Relaxed structures: Fd-3m Si(100) on C2/c Bi2Se3O10(100)

4 cells of Si(100) on 1 of Bi2Se3O10(100), with [01-1] along [010]; the film is strained by +4.5% and −3.4% in the plane and −0.4% along its normal. The learned potential PET-MAD placed the film on the substrate, for up to three pairs of terminations. DFT then relaxed up to 6 Å on each side of the interface, with the rest of the substrate held and the rest of the film rigid, and the same atoms of each slab alone.

The interface (Bi12H8O60Se18Si68), relaxed in r2SCAN+rVV10:
166
Lattice="7.4169 0 0 0 8.0286 0 0 0 60.48" pbc="T T F"
O 2.731 4.581 6.93
O 4.825 6.294 7.453
Se 4.048 4.921 7.787
O 5.055 3.587 8.001
O 6.053 1.399 9.218
Se 0.421 3.93 9.341
Se 6.616 7.856 9.382
O 3.583 4.991 9.466
O 0.79 5.569 9.597
Bi 4.644 2.897 10.182
O 1.562 3.025 10.223
Bi 2.533 6.809 10.284
O 5.446 7.113 10.394
O 0.48 0.028 10.588
O 6.557 3.883 10.556
O 2.877 0.779 11.85
O 4.517 4.747 12.029
O 5.398 1.629 12.098
O 2.052 5.735 12.074
Bi 0.954 1.98 12.169
Bi 6.289 6.097 12.235
O 2.705 3.248 12.85
Se 4.204 0.907 13.038
O 4.59 7.267 13.039
Se 3.153 4.854 13.087
O 0.087 3.872 13.507
O 7.329 7.886 13.507
O 1.726 1.313 14.621
O 5.691 5.327 14.621
Se 6.581 3.958 14.88
Se 0.836 7.972 14.88
O 5.691 2.588 15.139
O 1.726 6.603 15.139
O 7.329 0.029 16.252
O 0.087 4.043 16.252
O 4.645 0.603 16.725
Se 3.155 2.959 16.669
O 2.772 4.617 16.725
Se 4.262 6.973 16.669
Bi 6.337 1.843 17.533
Bi 1.079 5.857 17.533
O 1.956 2.198 17.629
O 5.461 6.212 17.629
O 4.435 3.033 17.883
O 2.982 7.047 17.883
O 6.691 3.907 19.144
O 0.726 7.921 19.144
O 5.665 0.728 19.398
O 1.752 4.742 19.398
Bi 2.629 1.083 19.493
Bi 4.788 5.097 19.493
O 0.937 2.323 20.302
O 6.48 6.337 20.302
Se 0.554 3.981 20.358
Se 6.863 7.996 20.358
O 3.621 2.897 20.774
O 3.796 6.911 20.774
O 1.982 0.337 21.888
O 5.434 4.352 21.888
Se 4.545 2.982 22.147
Se 2.872 6.997 22.147
O 5.434 1.613 22.406
O 1.982 5.627 22.406
O 3.621 3.068 23.519
O 3.796 7.082 23.519
Se 6.911 6.03 23.949
Se 0.621 2.008 23.979
O 6.485 7.668 24.006
O 0.941 3.683 24.078
Bi 4.797 0.864 24.818
Bi 2.654 4.904 24.809
O 5.689 5.215 24.849
O 1.77 1.294 24.964
O 6.661 2.128 25.115
O 0.734 6.073 25.191
O 4.495 2.967 26.379
O 3.06 6.94 26.447
Bi 6.377 4.006 26.583
O 2.047 3.875 26.736
O 5.525 7.76 26.657
Bi 1.141 0.104 26.993
O 4.859 5.391 27.645
Se 4.343 7.003 27.629
O 2.782 1.468 27.666
Se 3.207 3.103 27.713
O 7.245 1.921 27.889
O 1.39 7.534 29.045
O 5.794 3.329 29.397
O 5.764 0.546 29.544
Se 6.912 1.932 29.525
Si 1.819 4.457 30.406
Si 1.742 6.929 30.523
Si 5.648 4.515 30.732
Si 5.661 7.32 30.779
Si 3.645 3.974 31.839
Si 3.614 7.735 31.808
Si 0.127 4 32
Si 0.118 7.721 32.063
Si 3.713 1.84 33.061
Si 0.049 1.858 33.18
Si 3.722 5.855 33.283
Si 0.029 5.837 33.451
Si 5.562 1.842 34.562
Si 1.911 1.852 34.596
Si 1.921 5.862 34.739
Si 5.541 5.867 34.727
Si 1.881 3.857 35.961
Si 5.59 3.857 35.961
Si 1.881 7.871 35.961
Si 5.59 7.871 35.961
Si 0.027 3.857 37.368
Si 3.735 3.857 37.368
Si 0.027 7.871 37.368
Si 3.735 7.871 37.368
Si 0.027 1.849 38.664
Si 3.735 1.849 38.664
Si 0.027 5.864 38.664
Si 3.735 5.864 38.664
Si 1.881 1.85 40.072
Si 5.589 1.85 40.072
Si 1.881 5.864 40.072
Si 5.589 5.864 40.072
Si 1.881 3.857 41.368
Si 5.59 3.857 41.368
Si 1.881 7.871 41.368
Si 5.59 7.871 41.368
Si 0.027 3.857 42.775
Si 3.735 3.857 42.775
Si 0.027 7.871 42.775
Si 3.735 7.871 42.775
Si 0.027 1.849 44.072
Si 3.735 1.849 44.072
Si 0.027 5.864 44.072
Si 3.735 5.864 44.072
Si 1.881 1.85 45.479
Si 5.589 1.85 45.479
Si 1.881 5.864 45.479
Si 5.589 5.864 45.479
Si 1.881 3.857 46.775
Si 5.59 3.857 46.775
Si 1.881 7.871 46.775
Si 5.59 7.871 46.775
Si 0.028 3.858 48.179
Si 3.737 3.858 48.179
Si 0.028 7.872 48.179
Si 3.737 7.872 48.179
Si 0.057 1.852 49.474
Si 3.765 1.852 49.474
Si 0.057 5.867 49.474
Si 3.765 5.867 49.474
Si 1.914 1.856 50.881
Si 5.623 1.856 50.881
Si 1.914 5.87 50.881
Si 5.623 5.87 50.881
Si 1.602 3.863 52.106
Si 5.31 3.863 52.106
Si 1.602 7.877 52.106
Si 5.31 7.877 52.106
H 0.117 3.864 52.246
H 3.826 3.864 52.246
H 0.117 7.878 52.246
H 3.826 7.878 52.246
H 2.056 3.86 53.519
H 5.764 3.86 53.519
H 2.056 7.875 53.519
H 5.764 7.875 53.519

The strained slab of Fd-3m Si(100) alone (H8Si68), relaxed in r2SCAN+rVV10:
76
Lattice="7.4169 0 0 0 8.0286 0 0 0 38.4" pbc="T T F"
Si 5.608 4.583 7.598
Si 1.9 7.176 7.596
Si 1.9 4.923 8.369
Si 5.609 6.838 8.369
Si 3.865 3.973 9.097
Si 7.351 3.974 9.098
Si 0.158 7.786 9.096
Si 3.642 7.785 9.097
Si 0.044 1.865 10.32
Si 3.756 1.865 10.319
Si 0.046 5.88 10.571
Si 3.754 5.88 10.57
Si 1.9 1.877 11.781
Si 5.607 1.854 11.783
Si 1.9 5.891 11.953
Si 5.609 5.868 11.954
Si 1.901 3.873 13.172
Si 5.61 3.873 13.172
Si 1.901 7.887 13.172
Si 5.61 7.887 13.172
Si 0.047 3.873 14.579
Si 3.755 3.873 14.579
Si 0.047 7.888 14.579
Si 3.755 7.888 14.579
Si 0.047 1.866 15.876
Si 3.756 1.866 15.876
Si 0.047 5.88 15.876
Si 3.756 5.88 15.876
Si 1.901 1.866 17.283
Si 5.609 1.866 17.283
Si 1.901 5.88 17.283
Si 5.609 5.88 17.283
Si 1.901 3.873 18.579
Si 5.61 3.873 18.579
Si 1.901 7.887 18.579
Si 5.61 7.887 18.579
Si 0.047 3.873 19.987
Si 3.755 3.873 19.987
Si 0.047 7.888 19.987
Si 3.755 7.888 19.987
Si 0.047 1.866 21.283
Si 3.756 1.866 21.283
Si 0.047 5.88 21.283
Si 3.756 5.88 21.283
Si 1.901 1.866 22.69
Si 5.609 1.866 22.69
Si 1.901 5.88 22.69
Si 5.609 5.88 22.69
Si 1.901 3.873 23.987
Si 5.61 3.873 23.987
Si 1.901 7.887 23.987
Si 5.61 7.887 23.987
Si 0.049 3.874 25.39
Si 3.757 3.874 25.39
Si 0.049 7.889 25.39
Si 3.757 7.889 25.39
Si 0.077 1.868 26.686
Si 3.785 1.868 26.686
Si 0.077 5.883 26.686
Si 3.785 5.883 26.686
Si 1.935 1.872 28.092
Si 5.643 1.872 28.092
Si 1.935 5.887 28.092
Si 5.643 5.887 28.092
Si 1.622 3.879 29.318
Si 5.33 3.879 29.318
Si 1.622 7.893 29.318
Si 5.33 7.893 29.318
H 0.137 3.88 29.458
H 3.846 3.88 29.458
H 0.137 7.895 29.458
H 3.846 7.895 29.458
H 2.076 3.876 30.731
H 5.784 3.876 30.731
H 2.076 7.891 30.731
H 5.784 7.891 30.731
